Relaxed structures from a DFT study of SiMe3(NHSiMe3) adsorbed on bare MgO(100)

They can include metastable forms and reference structures, such as a clean host or a free molecule. Learned potentials proposed many of the starting structures, and made any amorphous part.

A slab (C6H19Mg48NO48Si2), relaxed in r2SCAN+rVV10 with the first 32 atoms held:
124
Lattice="11.8655 0 0 0 11.8655 0 0 0 28" pbc="T T F"
O 1.464 1.476 5
O 4.431 1.476 5
O 7.397 1.476 5
O 10.364 1.476 5
Mg 2.948 2.96 5.04
Mg 5.915 2.96 5.04
Mg 8.881 2.96 5.04
Mg 11.847 2.96 5.04
O 1.464 4.442 5
O 4.431 4.442 5
O 7.397 4.442 5
O 10.364 4.442 5
Mg 2.948 5.926 5.04
Mg 5.915 5.926 5.04
Mg 8.881 5.926 5.04
Mg 11.847 5.926 5.04
O 1.464 7.408 5
O 4.431 7.408 5
O 7.397 7.408 5
O 10.364 7.408 5
Mg 2.948 8.892 5.04
Mg 5.915 8.892 5.04
Mg 8.881 8.892 5.04
Mg 11.847 8.892 5.04
O 1.464 10.375 5
O 4.431 10.375 5
O 7.397 10.375 5
O 10.364 10.375 5
Mg 2.948 11.859 5.04
Mg 5.915 11.859 5.04
Mg 8.881 11.859 5.04
Mg 11.847 11.859 5.04
Mg 1.465 1.476 7.12
Mg 4.432 1.475 7.122
Mg 7.396 1.476 7.12
Mg 10.364 1.477 7.119
O 2.948 2.959 7.121
O 5.914 2.959 7.123
O 8.881 2.96 7.121
O 11.847 2.959 7.121
Mg 1.464 4.442 7.119
Mg 4.432 4.442 7.12
Mg 7.396 4.443 7.122
Mg 10.363 4.443 7.12
O 2.946 5.923 7.118
O 5.915 5.924 7.122
O 8.881 5.926 7.122
O 11.847 5.925 7.121
Mg 1.464 7.41 7.12
Mg 4.43 7.407 7.119
Mg 7.399 7.407 7.12
Mg 10.363 7.41 7.122
O 2.946 8.893 7.121
O 5.914 8.892 7.113
O 8.882 8.891 7.122
O 11.847 8.892 7.123
Mg 1.466 10.374 7.122
Mg 4.43 10.377 7.119
Mg 7.399 10.377 7.119
Mg 10.364 10.374 7.12
O 2.948 11.859 7.122
O 5.914 11.86 7.122
O 8.883 11.861 7.118
O 11.847 11.859 7.121
O 1.464 1.476 9.243
O 4.43 1.476 9.242
O 7.401 1.477 9.245
O 10.364 1.476 9.242
Mg 2.948 2.958 9.2
Mg 5.914 2.959 9.204
Mg 8.881 2.96 9.201
Mg 11.847 2.959 9.2
O 1.464 4.442 9.243
O 4.427 4.442 9.245
O 7.398 4.443 9.243
O 10.364 4.442 9.243
Mg 2.948 5.925 9.19
Mg 5.91 5.923 9.213
Mg 8.88 5.926 9.203
Mg 11.846 5.926 9.201
O 1.463 7.405 9.245
O 4.431 7.409 9.222
O 7.394 7.411 9.242
O 10.364 7.409 9.243
Mg 2.945 8.889 9.213
Mg 5.914 8.892 9.171
Mg 8.883 8.896 9.213
Mg 11.847 8.892 9.204
O 1.464 10.376 9.242
O 4.434 10.373 9.241
O 7.397 10.375 9.223
O 10.365 10.379 9.245
Mg 2.948 11.859 9.201
Mg 5.918 11.861 9.213
Mg 8.881 11.859 9.191
Mg 11.848 11.859 9.2
H 7.826 8.534 11.545
H 3.968 9.27 11.52
H 5.538 10.84 11.531
H 6.254 6.961 11.552
H 6.861 0.121 11.835
H 4.932 5.813 11.848
H 2.804 7.96 11.815
H 8.984 9.843 11.857
C 5.641 6.494 12.33
C 3.484 8.671 12.297
C 8.296 9.135 12.33
C 6.142 11.313 12.313
H 5.465 0.051 12.923
H 2.884 9.354 12.904
H 6.312 5.899 12.956
H 8.884 8.453 12.95
Si 4.749 7.783 13.358
Si 7.015 10.031 13.365
N 5.876 8.911 14.043
H 3.146 6.216 14.41
H 8.6 11.608 14.431
C 3.875 6.942 14.778
C 7.866 10.885 14.793
H 5.863 8.921 15.054
H 4.578 6.405 15.42
H 3.335 7.663 15.397
H 8.394 10.169 15.428
H 7.151 11.427 15.416

A slab (C6H19Mg48NO48Si2), relaxed in r2SCAN+rVV10 with the first 32 atoms held:
124
Lattice="11.8655 0 0 0 11.8655 0 0 0 28" pbc="T T F"
O 1.464 1.476 5
O 4.431 1.476 5
O 7.397 1.476 5
O 10.364 1.476 5
Mg 2.948 2.96 5.04
Mg 5.915 2.96 5.04
Mg 8.881 2.96 5.04
Mg 11.847 2.96 5.04
O 1.464 4.442 5
O 4.431 4.442 5
O 7.397 4.442 5
O 10.364 4.442 5
Mg 2.948 5.926 5.04
Mg 5.915 5.926 5.04
Mg 8.881 5.926 5.04
Mg 11.847 5.926 5.04
O 1.464 7.408 5
O 4.431 7.408 5
O 7.397 7.408 5
O 10.364 7.408 5
Mg 2.948 8.892 5.04
Mg 5.915 8.892 5.04
Mg 8.881 8.892 5.04
Mg 11.847 8.892 5.04
O 1.464 10.375 5
O 4.431 10.375 5
O 7.397 10.375 5
O 10.364 10.375 5
Mg 2.948 11.859 5.04
Mg 5.915 11.859 5.04
Mg 8.881 11.859 5.04
Mg 11.847 11.859 5.04
Mg 1.465 1.478 7.121
Mg 4.431 1.48 7.124
Mg 7.397 1.48 7.124
Mg 10.364 1.476 7.122
O 2.948 2.959 7.125
O 5.916 2.958 7.129
O 8.878 2.956 7.127
O 11.847 2.958 7.119
Mg 1.466 4.441 7.122
Mg 4.432 4.44 7.124
Mg 7.396 4.44 7.124
Mg 10.364 4.442 7.12
O 2.948 5.926 7.12
O 5.914 5.927 7.119
O 8.88 5.927 7.117
O 11.848 5.928 7.117
Mg 1.465 7.408 7.119
Mg 4.431 7.408 7.119
Mg 7.397 7.408 7.117
Mg 10.365 7.409 7.118
O 2.947 8.891 7.119
O 5.915 8.891 7.118
O 8.881 8.893 7.12
O 11.847 8.893 7.12
Mg 1.464 10.375 7.118
Mg 4.43 10.373 7.115
Mg 7.399 10.373 7.117
Mg 10.364 10.375 7.12
O 2.947 11.858 7.118
O 5.918 11.859 7.118
O 8.879 11.86 7.124
O 11.846 11.857 7.12
O 1.46 1.471 9.239
O 4.434 1.467 9.239
O 10.364 1.472 9.243
Mg 2.945 2.961 9.223
Mg 5.909 2.964 9.232
Mg 8.89 2.959 9.218
Mg 11.847 2.963 9.199
O 1.462 4.445 9.236
O 4.433 4.449 9.241
O 10.367 4.448 9.227
O 7.396 4.45 9.237
Mg 2.946 5.926 9.2
Mg 5.914 5.928 9.197
Mg 8.884 5.931 9.19
Mg 11.848 5.925 9.197
O 1.464 7.41 9.24
O 4.431 7.41 9.24
O 7.398 7.41 9.239
O 10.364 7.41 9.239
Mg 2.948 8.891 9.199
Mg 5.914 8.889 9.198
Mg 8.881 8.891 9.2
Mg 11.848 8.891 9.2
O 1.465 10.374 9.241
O 4.432 10.372 9.228
O 7.397 10.374 9.24
O 10.364 10.374 9.242
Mg 2.945 11.857 9.193
Mg 5.913 11.851 9.18
Mg 8.883 11.853 9.201
Mg 11.847 11.858 9.199
O 7.394 1.469 9.274
H 8.518 3.957 11.297
H 4.397 11.427 11.446
H 2.491 2.168 11.473
H 3.658 3.532 11.484
H 6.528 1.611 11.592
H 9.115 2.34 11.79
C 3.188 2.749 12.089
C 8.758 3.312 12.148
N 6.116 2.11 12.376
H 6.239 5.274 12.386
C 4.204 11.714 12.484
H 9.583 3.783 12.688
H 3.164 11.453 12.702
Si 4.512 1.652 12.865
H 2.587 3.254 12.85
H 4.837 11.082 13.113
Si 7.224 3.163 13.202
C 6.445 4.856 13.377
H 5.498 4.822 13.92
H 7.101 5.552 13.905
C 4.343 1.849 14.72
H 8.104 1.509 14.83
C 7.731 2.535 14.892
H 3.319 1.587 15.004
H 4.518 2.871 15.064
H 5.018 1.187 15.265
H 8.538 3.156 15.289
H 6.918 2.55 15.616
